Relaxed crystal structures

Zn3AlAs3 (P4/nmm), relaxed in r2SCAN+rVV10:
{"group": "P4/nmm", "origin": 2, "cell": {"a": 4.106, "c": 17.093}, "sites": [["Zn", "2a", 0.75, 0.25, 0], ["Zn", "4f", 0.75, 0.25, 0.1957], ["Al", "2b", 0.75, 0.25, 0.5], ["As", "2c", 0.25, 0.25, 0.0875], ["As", "2c", 0.25, 0.25, 0.4133], ["As", "2c", 0.25, 0.25, 0.7286]]}

Zn3AlAs3 (P42/nmc), relaxed in r2SCAN+rVV10:
{"group": "P4_2/nmc", "origin": 1, "cell": {"a": 8.187, "c": 17.396}, "sites": [["Al", "2a", 0, 0, 0], ["Al", "2b", 0, 0, 0.5], ["Al", "4d", 0, 0.5, 0.9958], ["Zn", "16h", 0.249, 0.2302, 0.1545], ["Zn", "4d", 0, 0.5, 0.186], ["Zn", "4c", 0, 0, 0.315], ["As", "8g", 0, 0.2545, 0.0786], ["As", "8g", 0, 0.2456, 0.4184], ["As", "8g", 0, 0.2493, 0.7547]]}

Zn3AlAs3 (P2/m), relaxed in r2SCAN+rVV10:
{"group": "P2/m", "cell": {"a": 7.023, "b": 4.034, "c": 10.544, "beta": 102.33}, "sites": [["As", "1a", 0, 0, 0], ["As", "1e", 0.5, 0.5, 0], ["Zn", "2m", 0.7001, 0, 0.1009], ["Zn", "2n", 0.1967, 0.5, 0.1025], ["As", "2m", 0.8115, 0, 0.3417], ["As", "2n", 0.3006, 0.5, 0.3375], ["Al", "2m", 0.1635, 0, 0.4104], ["Zn", "2n", 0.6477, 0.5, 0.3818]]}

Zn3AlAs3 (P-4m2), relaxed in r2SCAN+rVV10:
{"group": "P-4m2", "cell": {"a": 8.189, "c": 17.361}, "sites": [["As", "4h", 0.2516, 0.2516, 0], ["Zn", "4j", 0.227, 0, 0.9239], ["Zn", "4k", 0.2289, 0.5, 0.9218], ["Zn", "4k", 0.253, 0.5, 0.0983], ["As", "2e", 0, 0, 0.1669], ["As", "2g", 0, 0.5, 0.8319], ["As", "2g", 0, 0.5, 0.1692], ["As", "2f", 0.5, 0.5, 0.1726], ["Zn", "4j", 0.2788, 0, 0.7344], ["Zn", "4k", 0.2738, 0.5, 0.7347], ["Zn", "4j", 0.2494, 0, 0.2363], ["As", "8l", 0.2502, 0.2475, 0.3398], ["Al", "4j", 0.25, 0, 0.4219], ["Al", "4k", 0.2503, 0.5, 0.4192], ["As", "1d", 0, 0, 0.5], ["As", "1c", 0.5, 0.5, 0.5], ["As", "2g", 0, 0.5, 0.4983]]}

Zn3As2 (P42/nmc), no spin, relaxed in r2SCAN+rVV10:
{"group": "P4_2/nmc", "origin": 1, "cell": {"a": 8.282, "c": 11.666}, "sites": [["Zn", "8g", 0, 0.2222, 0.1126], ["Zn", "8g", 0, 0.2794, 0.3863], ["Zn", "8g", 0, 0.2478, 0.6434], ["As", "4c", 0, 0, 0.2495], ["As", "4d", 0, 0.5, 0.2463], ["As", "8f", 0.2506, 0.2506, 0]]}

Zn3AlAs3 (C2221), relaxed in r2SCAN+rVV10:
{"group": "C222_1", "cell": {"a": 17.338, "b": 5.786, "c": 5.731}, "sites": [["Al", "4a", 0.2438, 0, 0], ["Zn", "4a", 0.4297, 0, 0], ["Zn", "4a", 0.5859, 0, 0], ["Zn", "4a", 0.9043, 0, 0], ["As", "4b", 0, 0.2243, 0.25], ["As", "8c", 0.1699, 0.2641, 0.7448]]}

Zn3AlAs3 (Cm), relaxed in r2SCAN+rVV10:
{"group": "Cm", "cell": {"a": 13.693, "b": 4.056, "c": 5.815, "beta": 116.14}, "sites": [["As", "2a", 0, 0, 0], ["As", "2a", 0.337, 0, 0.3424], ["As", "2a", 0.6747, 0, 0.6649], ["Zn", "2a", 0.0039, 0.5, 0.2732], ["Al", "2a", 0.3338, 0.5, 0.5818], ["Zn", "2a", 0.6806, 0.5, 0.9084], ["Zn", "2a", 0.019, 0.5, 0.7734]]}

Zn3AlAs3 (P63mc), relaxed in r2SCAN+rVV10:
{"group": "P6_3mc", "cell": {"a": 4.048, "c": 20.425}, "sites": [["As", "2b", "1/3", "2/3", 0], ["Zn", "2b", "1/3", "2/3", 0.5546], ["As", "2b", "1/3", "2/3", 0.6718], ["Al", "2a", 0, 0, 0.2094], ["As", "2a", 0, 0, 0.3301], ["Zn", "2b", "1/3", "2/3", 0.8595], ["Zn", "2a", 0, 0, 0.4507]]}

Zn3As2 (P63mc), no spin, relaxed in r2SCAN+rVV10:
{"group": "P6_3mc", "cell": {"a": 4.071, "c": 13.923}, "sites": [["As", "2a", 0, 0, 0], ["Zn", "2b", "1/3", "2/3", 0.0768], ["As", "2b", "1/3", "2/3", 0.25], ["Zn", "2a", 0, 0, 0.2875], ["Zn", "2b", "1/3", "2/3", 0.4266]]}

Zn3AlAs3 (P3m1), relaxed in r2SCAN+rVV10:
{"group": "P3m1", "cell": {"a": 4.054, "c": 10.18}, "sites": [["As", "1a", 0, 0, 0], ["Zn", "1b", "1/3", "2/3", 0.1098], ["As", "1b", "1/3", "2/3", 0.3448], ["Al", "1c", "2/3", "1/3", 0.4192], ["As", "1c", "2/3", "1/3", 0.6599], ["Zn", "1a", 0, 0, 0.7168], ["Zn", "1c", "2/3", "1/3", 0.902]]}

Zn3AlAs3 (Cm), no spin, relaxed in r2SCAN+rVV10:
{"group": "Cm", "cell": {"a": 7.015, "b": 4.062, "c": 10.151, "beta": 90.35}, "sites": [["Zn", "2a", 0, 0, 0], ["Zn", "2a", 0.2807, 0, 0.3911], ["Zn", "2a", 0.6118, 0, 0.1822], ["Al", "2a", 0.6235, 0, 0.7017], ["As", "2a", 0.2896, 0, 0.6268], ["As", "2a", 0.6687, 0, 0.9417], ["As", "2a", 0.9506, 0, 0.2806]]}

Zn3AlAs3 (I-4m2), relaxed in r2SCAN+rVV10:
{"group": "I-4m2", "cell": {"a": 8.188, "c": 34.73}, "sites": [["As", "8g", 0.2528, 0.2528, 0], ["Zn", "8i", 0.2286, 0, 0.9625], ["Zn", "8i", 0.2704, 0, 0.4605], ["Zn", "8i", 0.2455, 0, 0.5495], ["As", "4e", 0, 0, 0.0826], ["As", "4f", 0, 0.5, 0.9157], ["As", "4f", 0, 0.5, 0.0844], ["As", "4e", 0, 0, 0.5872], ["Zn", "8i", 0.2776, 0, 0.8679], ["Zn", "8i", 0.2274, 0, 0.3666], ["Zn", "8i", 0.2482, 0, 0.1179], ["As", "16j", 0.248, 0.2465, 0.1699], ["Al", "8i", 0.2482, 0, 0.2113], ["Al", "8i", 0.2515, 0, 0.7092], ["As", "4e", 0, 0, 0.2517], ["As", "2c", 0, 0.5, 0.25], ["As", "2d", 0, 0.5, 0.75]]}

Zn3AlAs3 (C2/m), relaxed in r2SCAN+rVV10:
{"group": "C2/m", "cell": {"a": 14.111, "b": 8.153, "c": 20.859, "beta": 102.72}, "sites": [["Zn", "4i", 0.0819, 0, 0.3517], ["Zn", "4i", 0.1026, 0, 0.8041], ["Zn", "4i", 0.1659, 0, 0.4704], ["Zn", "4i", 0.2671, 0, 0.3027], ["Zn", "4i", 0.2979, 0, 0.9385], ["Zn", "4i", 0.3761, 0, 0.6328], ["Zn", "8j", 0.0503, 0.2547, 0.9453], ["Zn", "8j", 0.0976, 0.2635, 0.5299], ["Zn", "8j", 0.1131, 0.1964, 0.6484], ["Al", "4i", 0.1956, 0, 0.0485], ["Al", "4i", 0.4074, 0, 0.2002], ["Al", "8j", 0.1493, 0.2566, 0.2011], ["As", "4i", 0.0817, 0, 0.2378], ["As", "4i", 0.1234, 0, 0.9248], ["As", "4i", 0.1983, 0, 0.5905], ["As", "4i", 0.3078, 0, 0.4222], ["As", "4i", 0.3727, 0, 0.0808], ["As", "4i", 0.4163, 0, 0.7539], ["As", "8j", 0.0556, 0.2543, 0.4098], ["As", "8j", 0.1255, 0.2494, 0.082], ["As", "8j", 0.1705, 0.2551, 0.7617]]}
